Relaxed structures: Fm-3m MgS(100) on R-3c InF3(10-14)

6 cells of MgS(100) on 2 of InF3(10-14), with [001] along [1-210]; the film is strained by −1.3% and −1.9% in the plane and +1.2% along its normal. The learned potential PET-MAD placed the film on the substrate, for up to three pairs of terminations. DFT then relaxed up to 6 Å on each side of the interface, with the rest of the substrate held and the rest of the film rigid, and the same atoms of each slab alone.

The interface (84 F, 28 In, 42 Mg and 42 S atoms), relaxed in r2SCAN+rVV10:
196
Lattice="5.0827 0 0 0 15.343 0 0 0 50.4" pbc="T T F"
F 1.116 3.408 6.5
F 3.954 7.295 6.538
F 1.116 11.08 6.5
F 3.954 14.966 6.538
In 0.065 2.79 8.005
In 5.019 6.635 8.015
In 0.065 10.462 8.005
In 5.019 14.307 8.015
F 0.828 0.858 8.134
F 4.273 4.696 8.109
F 0.828 8.529 8.134
F 4.273 12.367 8.109
F 3.441 2.084 8.923
F 1.65 5.92 8.922
F 3.441 9.755 8.923
F 1.65 13.592 8.922
F 0.933 3.143 9.859
F 4.158 6.971 9.874
F 0.933 10.815 9.859
F 4.158 14.642 9.874
In 2.567 2.33 10.828
F 3.331 4.262 10.845
In 2.513 6.166 10.83
In 2.567 10.002 10.828
F 3.331 11.933 10.845
In 2.513 13.838 10.83
F 1.75 0.426 10.851
F 1.75 8.097 10.851
F 4.245 1.588 11.772
F 0.838 5.421 11.772
F 4.245 9.259 11.772
F 0.838 13.093 11.772
F 1.673 2.641 12.685
F 3.409 6.476 12.685
F 1.673 10.312 12.685
F 3.409 14.148 12.685
In 0 1.873 13.654
F 4.277 3.791 13.654
In 0 5.709 13.654
F 0.805 7.627 13.654
In 0 9.544 13.654
F 4.277 11.462 13.654
In 0 13.38 13.654
F 0.805 15.298 13.654
F 3.409 1.105 14.622
F 1.673 4.941 14.622
F 3.409 8.777 14.622
F 1.673 12.612 14.622
F 0.868 2.172 15.52
F 4.215 6.008 15.52
F 0.868 9.844 15.52
F 4.215 13.68 15.52
In 2.541 1.405 16.488
F 3.347 3.323 16.488
In 2.541 5.24 16.488
F 1.736 7.158 16.488
In 2.541 9.076 16.488
F 3.347 10.994 16.488
In 2.541 12.912 16.488
F 1.736 14.83 16.488
F 4.215 0.637 17.456
F 0.868 4.473 17.456
F 4.215 8.308 17.456
F 0.868 12.144 17.456
F 1.673 1.704 18.355
F 3.409 5.54 18.355
F 1.673 9.376 18.355
F 3.409 13.211 18.355
In 0 0.936 19.323
F 4.277 2.854 19.323
In 0 4.772 19.323
F 0.805 6.69 19.323
In 0 8.608 19.323
F 4.277 10.526 19.323
In 0 12.444 19.323
F 0.805 14.362 19.323
F 3.409 0.169 20.291
F 1.673 4.004 20.291
F 3.409 7.84 20.291
F 1.673 11.676 20.291
F 4.254 5.215 21.136
F 0.909 1.245 21.163
F 0.807 8.886 21.222
F 4.164 12.631 21.187
F 3.431 2.412 21.924
In 2.606 0.504 22.128
In 2.673 4.315 22.103
F 1.761 13.942 22.094
F 1.768 6.202 22.175
In 2.472 8.132 22.174
In 2.43 11.999 22.211
F 3.191 10.057 22.279
F 4.3 15.168 23.09
F 1.23 3.479 23.304
F 4.103 7.557 23.333
F 0.812 11.326 23.365
F 3.826 4.774 23.747
F 1.841 0.833 23.984
F 3.384 12.378 24.007
F 1.561 8.357 24.117
F 4.154 2.125 24.553
F 0.761 13.756 24.846
In 0.098 0.365 24.925
In 0.177 3.837 25.022
F 0.966 5.798 25.07
In 5.003 7.644 25.159
In 4.966 11.887 25.204
F 4.46 9.724 25.622
F 1.12 2.148 26.045
F 1.723 11.636 26.069
F 3.777 14.911 26.125
F 3.808 4.375 26.299
S 4.134 7.14 27.399
S 4.191 12.131 27.676
Mg 4.11 9.643 27.77
Mg 1.654 12.139 27.932
Mg 1.482 1.922 28.005
S 1.587 9.448 28.032
S 1.431 14.703 28.035
Mg 3.964 14.76 28.04
S 1.429 4.541 28.119
S 3.999 1.906 28.228
Mg 3.964 4.35 28.177
Mg 1.531 6.994 28.177
Mg 1.54 9.581 30.564
S 4.083 9.558 30.61
S 1.553 12.108 30.592
Mg 1.482 14.706 30.579
S 1.49 1.91 30.748
Mg 4.034 1.869 30.697
Mg 1.479 4.425 30.667
S 4.024 4.567 30.708
S 1.53 7.022 30.685
S 4.029 14.612 30.693
Mg 4.097 12.109 30.756
Mg 4.073 7.066 30.869
Mg 1.514 1.903 33.318
S 4.055 1.903 33.318
S 1.514 4.46 33.318
Mg 4.055 4.46 33.318
Mg 1.514 7.017 33.318
S 4.055 7.017 33.318
S 1.514 9.574 33.318
Mg 4.055 9.574 33.318
Mg 1.514 12.131 33.318
S 4.055 12.131 33.318
S 1.514 14.688 33.318
Mg 4.055 14.688 33.318
S 1.514 1.903 35.939
Mg 4.055 1.903 35.939
Mg 1.514 4.46 35.939
S 4.055 4.46 35.939
S 1.514 7.017 35.939
Mg 4.055 7.017 35.939
Mg 1.514 9.574 35.939
S 4.055 9.574 35.939
S 1.514 12.131 35.939
Mg 4.055 12.131 35.939
Mg 1.514 14.688 35.939
S 4.055 14.688 35.939
Mg 1.514 1.903 38.559
S 4.055 1.903 38.559
S 1.514 4.46 38.559
Mg 4.055 4.46 38.559
Mg 1.514 7.017 38.559
S 4.055 7.017 38.559
S 1.514 9.574 38.559
Mg 4.055 9.574 38.559
Mg 1.514 12.131 38.559
S 4.055 12.131 38.559
S 1.514 14.688 38.559
Mg 4.055 14.688 38.559
S 1.514 1.9 41.146
S 4.055 4.457 41.146
S 1.514 7.014 41.146
S 4.055 9.572 41.146
S 1.514 12.129 41.146
S 4.055 14.686 41.146
Mg 4.055 1.901 41.232
Mg 1.513 4.458 41.232
Mg 4.055 7.016 41.232
Mg 1.513 9.573 41.232
Mg 4.055 12.13 41.232
Mg 1.513 14.687 41.232
Mg 1.512 1.901 43.672
Mg 4.054 4.458 43.672
Mg 1.512 7.015 43.672
Mg 4.054 9.572 43.672
Mg 1.512 12.13 43.672
Mg 4.054 14.687 43.672
S 4.055 1.899 43.863
S 1.514 4.457 43.863
S 4.055 7.014 43.863
S 1.514 9.571 43.863
S 4.055 12.128 43.863
S 1.514 14.685 43.863

The strained slab of Fm-3m MgS(100) alone (42 Mg and 42 S atoms), relaxed in r2SCAN+rVV10:
84
Lattice="5.0827 0 0 0 15.343 0 0 0 30.24" pbc="T T F"
S 4.127 1.941 7.182
S 1.587 4.499 7.182
S 4.131 7.056 7.182
S 1.588 9.613 7.182
S 4.13 12.17 7.182
S 1.588 14.727 7.182
Mg 1.586 1.942 7.377
Mg 4.128 4.499 7.377
Mg 1.589 7.056 7.377
Mg 4.13 9.613 7.377
Mg 1.588 12.171 7.377
Mg 4.129 14.727 7.377
Mg 4.129 1.943 9.832
Mg 1.588 4.5 9.831
Mg 4.129 7.057 9.832
Mg 1.588 9.614 9.831
Mg 4.13 12.171 9.831
Mg 1.588 14.729 9.831
S 1.588 1.943 9.898
S 4.129 4.5 9.898
S 1.588 7.057 9.898
S 4.13 9.614 9.898
S 1.588 12.171 9.898
S 4.129 14.729 9.898
Mg 1.588 1.946 12.5
S 4.13 1.946 12.5
S 1.588 4.503 12.5
Mg 4.13 4.503 12.5
Mg 1.588 7.06 12.5
S 4.13 7.06 12.5
S 1.588 9.617 12.5
Mg 4.13 9.617 12.5
Mg 1.588 12.174 12.5
S 4.13 12.174 12.5
S 1.588 14.732 12.5
Mg 4.13 14.732 12.5
S 1.588 1.946 15.121
Mg 4.13 1.946 15.121
Mg 1.588 4.503 15.121
S 4.13 4.503 15.121
S 1.588 7.06 15.121
Mg 4.13 7.06 15.121
Mg 1.588 9.617 15.121
S 4.13 9.617 15.121
S 1.588 12.174 15.121
Mg 4.13 12.174 15.121
Mg 1.588 14.732 15.121
S 4.13 14.732 15.121
Mg 1.588 1.946 17.741
S 4.13 1.946 17.741
S 1.588 4.503 17.741
Mg 4.13 4.503 17.741
Mg 1.588 7.06 17.741
S 4.13 7.06 17.741
S 1.588 9.617 17.741
Mg 4.13 9.617 17.741
Mg 1.588 12.174 17.741
S 4.13 12.174 17.741
S 1.588 14.732 17.741
Mg 4.13 14.732 17.741
S 1.588 1.943 20.328
S 4.129 4.5 20.328
S 1.588 7.057 20.328
S 4.129 9.615 20.328
S 1.588 12.172 20.328
S 4.129 14.729 20.328
Mg 4.129 1.944 20.413
Mg 1.588 4.501 20.413
Mg 4.129 7.059 20.413
Mg 1.588 9.616 20.413
Mg 4.129 12.173 20.413
Mg 1.588 14.73 20.413
Mg 1.587 1.944 22.854
Mg 4.128 4.501 22.854
Mg 1.587 7.058 22.854
Mg 4.128 9.616 22.854
Mg 1.587 12.173 22.854
Mg 4.128 14.73 22.854
S 4.129 1.942 23.045
S 1.588 4.5 23.045
S 4.129 7.057 23.045
S 1.588 9.614 23.045
S 4.129 12.171 23.045
S 1.588 14.728 23.045
